Relaxed point defects in K2Tc3Se6 (C2/c)

Each is one defect in a periodic cell, named by the atoms that it adds and removes. Nearby atoms may have rearranged, and its site needn't be the most stable one. Unless it was free, the lattice is the bulk crystal's, which may come from another functional.

One interstitial H atom (HK16Se48Tc24, charge +1), loosely relaxed in r2SCAN:
89
Lattice="0 -10.136 0 0.3263 0 12.3862 -17.2643 0 -0.0036" pbc="T T T"
K -1.992 -7.488 0.235
K -10.544 -2.457 0.237
Se -1.431 -1.384 0.223
Tc -14.478 -6.661 0.321
Se -10.057 -6.444 0.257
Tc -5.852 -1.589 0.323
Se -4.402 -9.728 0.854
Se -13.039 -4.656 0.858
Tc -13.596 -9.028 1.02
Se -16.68 -5.434 1.001
Tc -4.98 -3.959 1.001
Se -8.04 -0.358 1.034
Tc -3.552 -1.82 1.545
Tc -12.182 -6.881 1.56
Se -11.377 -9.2 2.118
Se -2.754 -4.146 2.085
Se -6.01 -5.955 2.418
Se -14.632 -0.871 2.444
Se -14.342 -7.341 2.719
Se -5.699 -2.277 2.723
K 0.029 -9.095 3.008
K -8.517 -7.927 3.104
K -8.52 -4.004 3.111
K 0.065 -2.842 3.077
Se -2.769 -7.344 3.465
Se -11.396 -2.299 3.468
Se -11.088 -5.955 3.775
Se -2.461 -0.888 3.773
Se -5.698 -9.23 4.106
Se -14.349 -4.147 4.101
Tc -4.918 -6.894 4.642
Tc -13.537 -1.827 4.646
Tc -3.479 -9.022 5.191
Se -0.46 -5.353 5.174
Tc -12.125 -3.974 5.188
Se -9.036 -0.383 5.187
Se -4.077 -4.662 5.329
Se -12.673 -9.734 5.36
K -15.299 -7.414 5.79
Tc -2.62 -6.645 5.866
Tc -11.228 -1.617 5.87
Se -7.041 -6.466 5.961
K -6.484 -2.434 5.953
Se -15.652 -1.388 5.971
Se -1.267 -8.737 6.417
K -10.357 -7.696 6.418
Se -9.924 -3.723 6.426
K -1.86 -2.634 6.424
Tc -5.697 -8.56 6.511
Tc -14.34 -3.491 6.511
Se -12.913 -5.512 7.031
Se -4.244 -0.41 7.048
Se -7.886 -9.818 7.2
Tc -4.835 -6.186 7.189
Se -16.548 -4.713 7.185
Tc -13.431 -1.143 7.176
Tc -3.395 -8.314 7.735
Tc -12.034 -3.281 7.741
H -13.731 -8.145 7.857
Se -2.617 -5.977 8.272
Se -11.209 -0.966 8.276
Se -14.362 -9.217 8.598
Se -5.846 -4.181 8.609
Se -5.542 -7.867 8.915
Se -14.191 -2.783 8.921
K 0.183 -7.229 9.311
K -8.345 -6.124 9.313
K -8.354 -2.219 9.306
K 0.144 -1.138 9.289
Se -11.176 -7.869 9.693
Se -2.599 -2.807 9.66
Se -2.284 -9.255 9.957
Se -10.917 -4.197 9.963
Se -14.148 -6.014 10.298
Se -5.541 -0.927 10.303
Tc -4.744 -3.255 10.84
Tc -13.323 -8.32 10.877
Se -8.857 -9.786 11.414
Tc -11.924 -6.181 11.399
Se -0.236 -4.717 11.383
Tc -3.315 -1.116 11.383
Se -3.892 -5.482 11.527
Se -12.49 -0.423 11.564
Se -15.464 -8.78 12.135
Tc -11.043 -8.551 12.098
Tc -2.44 -3.486 12.065
K -6.318 -7.714 12.152
Se -6.861 -3.687 12.16
K -14.978 -2.64 12.183

One interstitial H atom (HK16Se48Tc24, charge -1), relaxed in r2SCAN:
89
Lattice="0 -10.136 0 0.3263 0 12.3862 -17.2643 0 -0.0036" pbc="T T T"
K -1.91 -7.479 0.226
K -10.54 -2.497 0.242
Se -1.448 -1.38 0.211
Se -10.05 -6.452 0.261
Tc -5.865 -1.583 0.323
Tc -14.526 -6.576 0.425
Se -4.411 -9.714 0.846
Se -13.006 -4.628 0.873
Tc -13.589 -9.003 1.001
Se -16.641 -5.344 1.009
Tc -4.988 -3.951 0.998
Se -8.049 -0.352 1.012
Tc -3.56 -1.812 1.534
Tc -12.188 -6.867 1.584
Se -11.379 -9.191 2.116
Se -2.754 -4.136 2.069
Se -6.02 -5.944 2.426
Se -14.651 -0.881 2.424
Se -5.704 -2.273 2.725
Se -14.314 -7.37 2.778
K -17.144 -9.03 3.026
K -8.57 -7.911 3.086
K -8.568 -4.006 3.102
K -17.162 -2.84 3.074
Se -2.772 -7.342 3.46
Se -11.399 -2.289 3.46
Se -11.076 -5.951 3.806
Se -2.44 -0.865 3.754
Se -5.712 -9.214 4.102
Se -14.326 -4.183 4.095
Tc -4.919 -6.884 4.643
Tc -13.557 -1.842 4.625
Tc -3.486 -9.017 5.185
Se -0.43 -5.399 5.178
Tc -12.112 -3.964 5.195
Se -9.064 -0.333 5.173
Se -12.72 -9.738 5.318
Se -4.064 -4.651 5.337
K -15.14 -7.458 5.919
Tc -2.616 -6.649 5.863
K -6.525 -2.425 5.947
Tc -11.263 -1.585 5.862
Se -15.689 -1.43 5.933
Se -7.04 -6.456 5.964
Se -1.278 -8.742 6.411
K -10.462 -7.728 6.446
Se -9.908 -3.666 6.43
K -1.79 -2.627 6.416
Tc -5.702 -8.552 6.509
Tc -14.338 -3.508 6.5
Se -4.253 -0.413 7.037
Se -12.878 -5.488 7.056
Se -7.898 -9.801 7.188
Tc -4.83 -6.182 7.188
Se -16.534 -4.742 7.195
Tc -13.496 -1.133 7.161
Tc -3.399 -8.316 7.731
Tc -12.043 -3.249 7.738
Se -2.602 -5.988 8.271
Se -11.268 -0.908 8.264
Se -14.602 -9.287 8.519
Se -5.857 -4.174 8.604
Se -5.546 -7.858 8.914
Se -14.198 -2.807 8.905
K -16.994 -7.261 9.333
K -8.372 -6.096 9.343
K -8.427 -2.211 9.273
K 0.23 -1.119 9.363
H -12.753 -9.5 9.61
Se -2.626 -2.788 9.644
Se -11.128 -7.792 9.682
Se -2.293 -9.252 9.951
Se -10.942 -4.179 9.964
Se -14.137 -6.075 10.331
Se -5.568 -0.925 10.303
Tc -13.288 -8.457 10.718
Tc -4.762 -3.248 10.837
Se -8.861 -9.811 11.374
Tc -11.946 -6.201 11.419
Se -0.281 -4.705 11.367
Tc -3.334 -1.109 11.374
Se -3.907 -5.483 11.527
Se -12.475 -0.484 11.657
Tc -2.457 -3.477 12.045
Tc -11.033 -8.568 12.089
K -14.926 -2.655 12.136
Se -15.44 -8.749 12.152
K -6.366 -7.709 12.158
Se -6.876 -3.682 12.164

One interstitial H atom (HK16Se48Tc24, atomic moments summing to 0.8 μB), loosely relaxed in r2SCAN:
89
Lattice="0 -10.136 0 0.3263 0 12.3862 -17.2643 0 -0.0036" pbc="T T T"
K -1.941 -7.501 0.249
Se -1.426 -1.388 0.24
Se -9.997 -6.404 0.312
K -10.562 -2.35 0.257
Tc -5.842 -1.59 0.327
Tc -14.428 -6.609 0.424
Se -4.393 -9.726 0.854
Tc -13.542 -9.016 1.04
Se -12.955 -4.634 0.999
Tc -4.973 -3.96 1.013
Se -8.018 -0.33 1.003
Se -16.651 -5.396 1.053
Tc -12.117 -6.888 1.623
Tc -3.546 -1.819 1.553
Se -11.311 -9.227 2.106
Se -2.748 -4.143 2.099
Se -14.584 -0.946 2.346
Se -5.989 -5.962 2.427
Se -5.698 -2.276 2.73
Se -14.273 -7.387 2.785
K -17.156 -2.856 3.046
K -17.137 -9.113 3.063
K -8.5 -7.94 3.133
K -8.523 -4.062 3.106
Se -2.753 -7.351 3.477
Se -11.332 -2.378 3.45
Se -2.436 -0.882 3.771
Se -11.024 -6.032 3.871
Se -5.689 -9.227 4.105
Se -14.281 -4.267 4.066
Tc -13.517 -1.922 4.555
Tc -4.906 -6.893 4.651
Se -12.711 -9.804 5.216
Tc -3.474 -9.027 5.198
Se -0.448 -5.387 5.177
Tc -12.075 -4.026 5.2
Se -9.042 -0.385 5.164
Se -4.06 -4.662 5.35
K -15.139 -7.327 5.818
Tc -11.249 -1.626 5.836
Se -15.679 -1.525 5.799
Tc -2.612 -6.657 5.879
Se -7.031 -6.466 5.969
K -6.503 -2.451 5.958
Se -1.271 -8.749 6.428
K -1.804 -2.625 6.426
Tc -5.694 -8.563 6.511
K -10.484 -7.853 6.492
Se -9.901 -3.688 6.47
Tc -14.323 -3.56 6.457
Se -4.247 -0.422 7.047
Se -12.848 -5.513 7.088
Tc -13.523 -1.175 7.054
Se -7.89 -9.823 7.176
Tc -4.827 -6.193 7.2
Se -16.531 -4.742 7.179
Tc -3.397 -8.327 7.743
Tc -12.051 -3.247 7.729
Se -14.847 -9.422 8.168
Se -11.332 -0.876 8.224
Se -2.604 -6 8.289
Se -5.846 -4.181 8.623
Se -14.234 -2.797 8.839
Se -5.555 -7.871 8.916
H -13.957 -8.919 9.345
K -17.001 -7.262 9.312
K -8.408 -6.038 9.316
K -8.421 -2.162 9.285
K 0.168 -1.207 9.468
Se -11.18 -7.763 9.712
Se -2.6 -2.82 9.666
Se -2.282 -9.26 9.966
Se -10.965 -4.077 10.023
Se -5.536 -0.94 10.306
Se -14.128 -5.917 10.403
Tc -4.737 -3.262 10.852
Tc -13.282 -8.207 10.965
Se -8.824 -9.739 11.38
Se -0.22 -4.726 11.421
Tc -3.307 -1.122 11.388
Tc -11.882 -6.102 11.48
Se -3.877 -5.489 11.544
Se -12.467 -0.345 11.509
Tc -10.995 -8.498 12.109
Tc -2.433 -3.489 12.077
K -14.815 -2.734 12.088
Se -15.43 -8.71 12.191
K -6.316 -7.687 12.152
Se -6.856 -3.684 12.17
